Relaxed structures: I4/mmm TiAl3(112) on Fd-3m La2Zr2O7(110)

6 cells of TiAl3(112) on 2 of La2Zr2O7(110), with [1-10] along [001]; the film is strained by +0.6% and −0.1% in the plane and +0.1% along its normal. The learned potential PET-MAD placed the film on the substrate, for up to three pairs of terminations. DFT then relaxed up to 6 Å on each side of the interface, with the rest of the substrate held and the rest of the film rigid, and the same atoms of each slab alone.

The interface (108 Al, 40 La, 140 O, 36 Ti and 40 Zr atoms), relaxed in r2SCAN+rVV10:
364
Lattice="0 10.7837 0 -15.2505 0 0 0 0 48" pbc="T T F"
O -13.551 8.136 7.422
O -9.325 8.134 7.428
O -5.926 8.136 7.422
O -1.7 8.134 7.428
Zr -7.626 9.255 7.748
Zr 0 9.255 7.748
La -11.441 9.623 7.651
La -3.816 9.623 7.651
O -13.758 0.008 7.975
O -9.119 0.007 7.974
O -6.133 0.008 7.975
O -1.494 0.007 7.974
O -11.437 0.68 9.296
O -3.811 0.68 9.296
La -13.323 6.744 9.428
La -9.553 6.744 9.422
La -5.698 6.744 9.428
La -1.928 6.744 9.422
O -7.625 2.134 9.516
O 0 2.134 9.516
O -11.438 5.228 9.505
O -3.812 5.228 9.505
O -11.441 8.34 9.461
O -3.816 8.34 9.461
Zr -13.441 1.202 9.591
Zr -9.435 1.199 9.59
Zr -5.816 1.202 9.591
Zr -1.81 1.199 9.59
O -7.625 5.549 9.574
O 0 5.549 9.574
O -15.248 8.571 9.581
O -7.623 8.571 9.581
O -12.997 2.711 10.967
O -9.882 2.712 10.963
O -5.372 2.711 10.967
O -2.257 2.712 10.963
O -13.654 10.747 11.114
O -9.223 10.748 11.115
O -6.028 10.747 11.114
O -1.598 10.748 11.115
Zr -11.439 4.118 11.274
La -7.627 4.053 11.268
Zr -3.814 4.118 11.274
La -0.002 4.053 11.268
La -11.439 9.314 11.503
La -3.813 9.314 11.503
Zr -7.625 9.361 11.494
Zr 0 9.361 11.494
O -13.009 5.39 11.778
O -9.87 5.387 11.783
O -5.384 5.39 11.778
O -2.245 5.387 11.783
O -13.654 8.108 11.756
O -9.223 8.105 11.751
O -6.028 8.108 11.756
O -1.598 8.105 11.751
O -11.438 0 13.313
O -3.813 0 13.313
La -13.344 1.348 13.313
La -9.532 1.348 13.313
La -5.719 1.348 13.313
La -1.906 1.348 13.313
O -7.625 2.696 13.313
O 0 2.696 13.313
O -11.438 3.158 13.313
O -3.813 3.158 13.313
O -7.625 5.854 13.313
O 0 5.854 13.313
Zr -13.344 6.74 13.313
Zr -9.532 6.74 13.313
Zr -5.719 6.74 13.313
Zr -1.906 6.74 13.313
O -11.438 7.626 13.313
O -3.813 7.626 13.313
O -7.625 10.322 13.313
O 0 10.322 13.313
O -13.017 5.392 14.893
O -9.858 5.392 14.893
O -5.392 5.392 14.893
O -2.233 5.392 14.893
O -13.671 8.088 14.893
O -9.205 8.088 14.893
O -6.046 8.088 14.893
O -1.579 8.088 14.893
Zr -11.438 4.044 15.219
La -7.625 4.044 15.219
Zr -3.813 4.044 15.219
La 0 4.044 15.219
La -11.438 9.436 15.219
Zr -7.625 9.436 15.219
La -3.813 9.436 15.219
Zr 0 9.436 15.219
O -13.671 0 15.546
O -9.205 0 15.546
O -6.046 0 15.546
O -1.579 0 15.546
O -13.017 2.696 15.546
O -9.858 2.696 15.546
O -5.392 2.696 15.546
O -2.233 2.696 15.546
O -11.438 0.462 17.126
O -3.813 0.462 17.126
Zr -13.344 1.348 17.126
Zr -9.532 1.348 17.126
Zr -5.719 1.348 17.126
Zr -1.906 1.348 17.126
O -7.625 2.234 17.126
O 0 2.234 17.126
O -11.438 4.93 17.126
O -3.813 4.93 17.126
O -7.625 5.392 17.126
O 0 5.392 17.126
La -13.344 6.74 17.126
La -9.532 6.74 17.126
La -5.719 6.74 17.126
La -1.906 6.74 17.126
O -11.438 8.088 17.126
O -3.813 8.088 17.126
O -7.625 8.55 17.126
O 0 8.55 17.126
O -13.671 0 18.705
O -9.205 0 18.705
O -6.046 0 18.705
O -1.579 0 18.705
O -13.017 2.696 18.705
O -9.858 2.696 18.705
O -5.392 2.696 18.705
O -2.233 2.696 18.705
Zr -11.438 4.044 19.032
La -7.625 4.044 19.032
Zr -3.813 4.044 19.032
La 0 4.044 19.032
La -11.438 9.436 19.032
Zr -7.625 9.436 19.032
La -3.813 9.436 19.032
Zr 0 9.436 19.032
O -13.017 5.392 19.359
O -9.858 5.392 19.359
O -5.392 5.392 19.359
O -2.233 5.392 19.359
O -13.671 8.088 19.359
O -9.205 8.088 19.359
O -6.046 8.088 19.359
O -1.579 8.088 19.359
O -11.438 0 20.938
O -3.813 0 20.938
La -13.344 1.348 20.938
La -9.532 1.348 20.938
La -5.719 1.348 20.938
La -1.906 1.348 20.938
O -7.625 2.696 20.938
O 0 2.696 20.938
O -11.438 3.158 20.938
O -3.813 3.158 20.938
O -7.625 5.854 20.938
O 0 5.854 20.938
Zr -13.344 6.74 20.938
Zr -9.532 6.74 20.938
Zr -5.719 6.74 20.938
Zr -1.906 6.74 20.938
O -11.438 7.626 20.938
O -3.813 7.626 20.938
O -7.625 10.322 20.938
O 0 10.322 20.938
O -1.531 8.208 22.316
O -2.292 5.369 22.409
O -13.036 5.416 22.512
O -9.877 5.417 22.496
O -5.376 5.421 22.533
O -13.66 8.11 22.52
O -9.198 8.104 22.526
O -6.042 8.097 22.51
La -3.735 9.24 22.724
La -11.454 9.274 22.753
Zr -7.595 9.364 22.837
Zr -0.011 9.382 22.813
Zr -11.462 4.131 22.941
La -7.588 4.09 22.933
Zr -3.804 4.102 22.923
La -0.089 4.164 22.921
O -5.987 10.765 23.146
O -13.601 0.003 23.164
O -1.631 0.02 23.169
O -13.032 2.743 23.198
O -5.432 2.708 23.206
O -9.822 2.756 23.189
O -2.196 2.753 23.162
O -9.251 10.772 23.172
Zr -13.432 1.337 24.62
Zr -9.464 1.347 24.593
Zr -5.798 1.258 24.649
Zr -1.823 1.359 24.624
O -11.461 5.163 24.722
O -7.564 5.54 24.673
O -0.137 5.563 24.738
O -3.591 8.223 24.712
O -0.067 8.547 24.74
O -7.62 2.144 24.828
O -15.245 2.23 24.777
O -3.789 5.081 24.78
La -5.576 6.638 24.834
La -13.388 6.658 24.827
La -9.552 6.66 24.795
O -11.49 8.262 24.828
O -7.578 8.508 24.79
O -11.438 1.021 25.062
O -3.814 1.071 25.121
La -2.061 6.518 25.543
O -6.065 10.464 26.015
O -1.468 0.006 26.089
O -13.664 10.682 26.136
O -9.235 10.708 26.131
Zr -15.249 9.439 26.507
La -3.695 9.765 26.522
Zr -7.781 9.463 26.565
La -11.446 9.804 26.556
O -9.227 7.875 26.915
O -4.326 7.3 27.05
O -13.958 7.757 27.026
O -1.702 8.431 27.232
Ti -4.137 7.177 28.842
Ti -14.069 7.31 28.848
Ti -9.123 7.396 28.751
Al -14.301 4.518 29.011
Al -9.243 4.574 29.011
Al -1.533 3.144 29.129
Al -11.706 3.188 29.093
Al -4.199 4.474 29.086
Al -1.521 8.464 29.054
Al -6.666 0.549 29.165
Al -1.526 0.565 29.204
Ti -14.16 1.843 29.24
Ti -9.1 1.865 29.241
Al -6.614 3.152 29.158
Al -1.532 5.84 29.199
Al -11.654 5.935 29.16
Al -6.67 5.897 29.185
Al -6.685 8.563 29.228
Ti -4.026 1.817 29.29
Al -9.257 10.014 29.326
Al -11.651 0.599 29.37
Al -11.615 8.554 29.439
Al -14.439 9.963 29.38
Al -4.417 9.934 29.453
Al -10.213 3.217 31.414
Al -0.028 3.212 31.424
Ti -7.678 4.535 31.428
Ti -2.586 4.524 31.422
Ti -12.741 4.566 31.402
Al -10.214 5.911 31.431
Al -5.15 5.871 31.436
Al -0.034 5.889 31.427
Al -7.715 7.23 31.422
Al -2.64 7.212 31.399
Ti -2.565 9.921 31.39
Al -10.179 0.544 31.533
Al -5.146 0.547 31.533
Al -0.042 0.547 31.504
Al -2.563 1.844 31.497
Al -12.745 1.887 31.506
Al -7.659 1.862 31.487
Al -5.126 3.197 31.454
Al -12.79 7.234 31.463
Al -5.168 8.533 31.531
Al -0.06 8.566 31.484
Ti -7.641 9.947 31.504
Ti -12.741 9.951 31.477
Al -10.174 8.607 31.553
Al -13.827 0.511 33.746
Al -8.743 0.511 33.746
Al -3.66 0.511 33.746
Ti -11.286 1.859 33.743
Ti -6.203 1.859 33.743
Ti -1.119 1.859 33.743
Al -13.826 3.21 33.745
Al -8.743 3.21 33.745
Al -3.659 3.21 33.745
Al -11.289 4.556 33.742
Al -6.206 4.556 33.742
Al -1.122 4.556 33.742
Al -13.827 5.903 33.746
Al -8.743 5.903 33.746
Al -3.66 5.903 33.746
Ti -11.286 7.251 33.743
Ti -6.203 7.251 33.743
Ti -1.119 7.251 33.743
Al -13.826 8.602 33.745
Al -8.743 8.602 33.745
Al -3.659 8.602 33.745
Al -11.289 9.948 33.742
Al -6.206 9.948 33.742
Al -1.122 9.948 33.742
Al -12.378 0.514 36.028
Al -7.294 0.514 36.028
Al -2.211 0.514 36.028
Al -14.924 1.86 36.025
Al -9.841 1.86 36.025
Al -4.757 1.86 36.025
Al -12.378 3.207 36.029
Al -7.295 3.207 36.029
Al -2.211 3.207 36.029
Ti -14.921 4.555 36.027
Ti -9.838 4.555 36.027
Ti -4.754 4.555 36.027
Al -12.378 5.906 36.028
Al -7.294 5.906 36.028
Al -2.211 5.906 36.028
Al -14.924 7.252 36.025
Al -9.841 7.252 36.025
Al -4.757 7.252 36.025
Al -12.378 8.598 36.029
Al -7.295 8.598 36.029
Al -2.211 8.598 36.029
Ti -14.921 9.947 36.027
Ti -9.838 9.947 36.027
Ti -4.754 9.947 36.027
Al -10.925 0.512 38.308
Al -5.842 0.512 38.308
Al -0.758 0.512 38.308
Ti -13.456 1.86 38.338
Ti -8.372 1.86 38.338
Ti -3.289 1.86 38.338
Al -10.924 3.211 38.308
Al -5.841 3.211 38.308
Al -0.757 3.211 38.308
Al -13.489 4.557 38.269
Al -8.405 4.557 38.269
Al -3.322 4.557 38.269
Al -10.925 5.904 38.308
Al -5.842 5.904 38.308
Al -0.758 5.904 38.308
Ti -13.456 7.252 38.338
Ti -8.372 7.252 38.338
Ti -3.289 7.252 38.338
Al -10.924 8.602 38.308
Al -5.841 8.602 38.308
Al -0.757 8.602 38.308
Al -13.489 9.949 38.269
Al -8.405 9.949 38.269
Al -3.322 9.949 38.269
Ti -12.038 4.555 40.522
Ti -6.955 4.555 40.522
Ti -1.871 4.555 40.522
Ti -12.038 9.947 40.522
Ti -6.955 9.947 40.522
Ti -1.871 9.947 40.522
Al -14.511 0.477 40.576
Al -9.428 0.477 40.576
Al -4.344 0.477 40.576
Al -11.842 1.86 40.633
Al -6.758 1.86 40.633
Al -1.675 1.86 40.633
Al -14.509 3.243 40.578
Al -9.426 3.243 40.578
Al -4.342 3.243 40.578
Al -14.511 5.869 40.576
Al -9.428 5.869 40.576
Al -4.344 5.869 40.576
Al -11.842 7.252 40.633
Al -6.758 7.252 40.633
Al -1.675 7.252 40.633
Al -14.509 8.635 40.578
Al -9.426 8.635 40.578
Al -4.342 8.635 40.578

The strained slab of I4/mmm TiAl3(112) alone (108 Al and 36 Ti atoms), relaxed in r2SCAN+rVV10:
144
Lattice="0 10.7837 0 -15.2505 0 0 0 0 25.6" pbc="T T F"
Al -14.357 4.573 7.006
Al -9.272 4.573 7.005
Al -4.19 4.573 7.005
Al -14.355 9.965 7.005
Al -9.273 9.965 7.005
Al -4.191 9.965 7.006
Al -11.672 0.572 7.099
Al -6.589 0.572 7.099
Al -1.504 0.572 7.099
Al -11.671 3.182 7.1
Al -6.588 3.182 7.099
Al -1.504 3.181 7.099
Al -11.671 5.964 7.1
Al -6.589 5.964 7.099
Al -1.505 5.964 7.099
Al -11.671 8.573 7.099
Al -6.588 8.573 7.099
Al -1.504 8.574 7.1
Ti -14.17 1.877 7.175
Ti -9.087 1.877 7.175
Ti -4.003 1.877 7.175
Ti -14.17 7.269 7.175
Ti -9.087 7.268 7.175
Ti -4.003 7.269 7.175
Ti -12.754 4.572 9.322
Ti -7.67 4.572 9.322
Ti -2.587 4.572 9.322
Ti -12.754 9.964 9.322
Ti -7.67 9.964 9.322
Ti -2.587 9.964 9.322
Al -10.201 0.537 9.37
Al -5.118 0.537 9.37
Al -0.034 0.536 9.37
Al -12.725 1.876 9.404
Al -7.642 1.876 9.404
Al -2.558 1.876 9.404
Al -10.201 3.216 9.37
Al -5.118 3.215 9.37
Al -0.034 3.215 9.37
Al -10.201 5.928 9.37
Al -5.118 5.928 9.37
Al -0.034 5.928 9.37
Al -12.725 7.268 9.404
Al -7.642 7.268 9.404
Al -2.558 7.268 9.404
Al -10.201 8.607 9.37
Al -5.118 8.607 9.37
Al -0.034 8.607 9.37
Al -13.83 0.526 11.656
Al -8.747 0.526 11.656
Al -3.663 0.526 11.656
Ti -11.29 1.875 11.654
Ti -6.207 1.875 11.654
Ti -1.123 1.875 11.654
Al -13.83 3.226 11.656
Al -8.746 3.226 11.656
Al -3.663 3.226 11.656
Al -11.293 4.572 11.652
Al -6.21 4.572 11.652
Al -1.126 4.572 11.652
Al -13.83 5.918 11.656
Al -8.747 5.918 11.656
Al -3.663 5.918 11.656
Ti -11.29 7.267 11.654
Ti -6.207 7.267 11.654
Ti -1.123 7.267 11.654
Al -13.83 8.617 11.656
Al -8.746 8.617 11.656
Al -3.663 8.617 11.656
Al -11.293 9.963 11.652
Al -6.21 9.963 11.652
Al -1.126 9.963 11.652
Al -12.382 0.53 13.939
Al -7.298 0.53 13.939
Al -2.215 0.53 13.939
Al -14.928 1.876 13.936
Al -9.845 1.876 13.936
Al -4.761 1.876 13.936
Al -12.382 3.222 13.94
Al -7.298 3.222 13.94
Al -2.215 3.222 13.94
Ti -14.925 4.571 13.938
Ti -9.841 4.571 13.938
Ti -4.758 4.571 13.938
Al -12.382 5.922 13.939
Al -7.298 5.922 13.939
Al -2.215 5.922 13.939
Al -14.928 7.268 13.936
Al -9.845 7.268 13.936
Al -4.761 7.268 13.936
Al -12.382 8.614 13.94
Al -7.298 8.614 13.94
Al -2.215 8.614 13.94
Ti -14.925 9.963 13.938
Ti -9.841 9.963 13.938
Ti -4.758 9.963 13.938
Al -10.929 0.528 16.219
Al -5.845 0.528 16.219
Al -0.762 0.528 16.219
Ti -13.459 1.876 16.249
Ti -8.376 1.876 16.249
Ti -3.292 1.876 16.249
Al -10.928 3.226 16.219
Al -5.844 3.226 16.219
Al -0.761 3.226 16.219
Al -13.493 4.573 16.18
Al -8.409 4.573 16.18
Al -3.325 4.573 16.18
Al -10.929 5.92 16.219
Al -5.845 5.92 16.219
Al -0.762 5.92 16.219
Ti -13.459 7.268 16.249
Ti -8.376 7.268 16.249
Ti -3.292 7.268 16.249
Al -10.928 8.618 16.219
Al -5.844 8.618 16.219
Al -0.761 8.618 16.219
Al -13.493 9.965 16.18
Al -8.409 9.965 16.18
Al -3.325 9.965 16.18
Ti -12.042 4.571 18.433
Ti -6.958 4.571 18.433
Ti -1.875 4.571 18.433
Ti -12.042 9.963 18.433
Ti -6.958 9.963 18.433
Ti -1.875 9.963 18.433
Al -14.515 0.493 18.487
Al -9.431 0.493 18.487
Al -4.348 0.493 18.487
Al -11.845 1.876 18.544
Al -6.762 1.876 18.544
Al -1.679 1.876 18.544
Al -14.513 3.259 18.488
Al -9.429 3.259 18.488
Al -4.346 3.259 18.488
Al -14.515 5.885 18.487
Al -9.431 5.885 18.487
Al -4.348 5.885 18.487
Al -11.845 7.267 18.544
Al -6.762 7.267 18.544
Al -1.679 7.267 18.544
Al -14.513 8.651 18.488
Al -9.429 8.651 18.488
Al -4.346 8.651 18.488
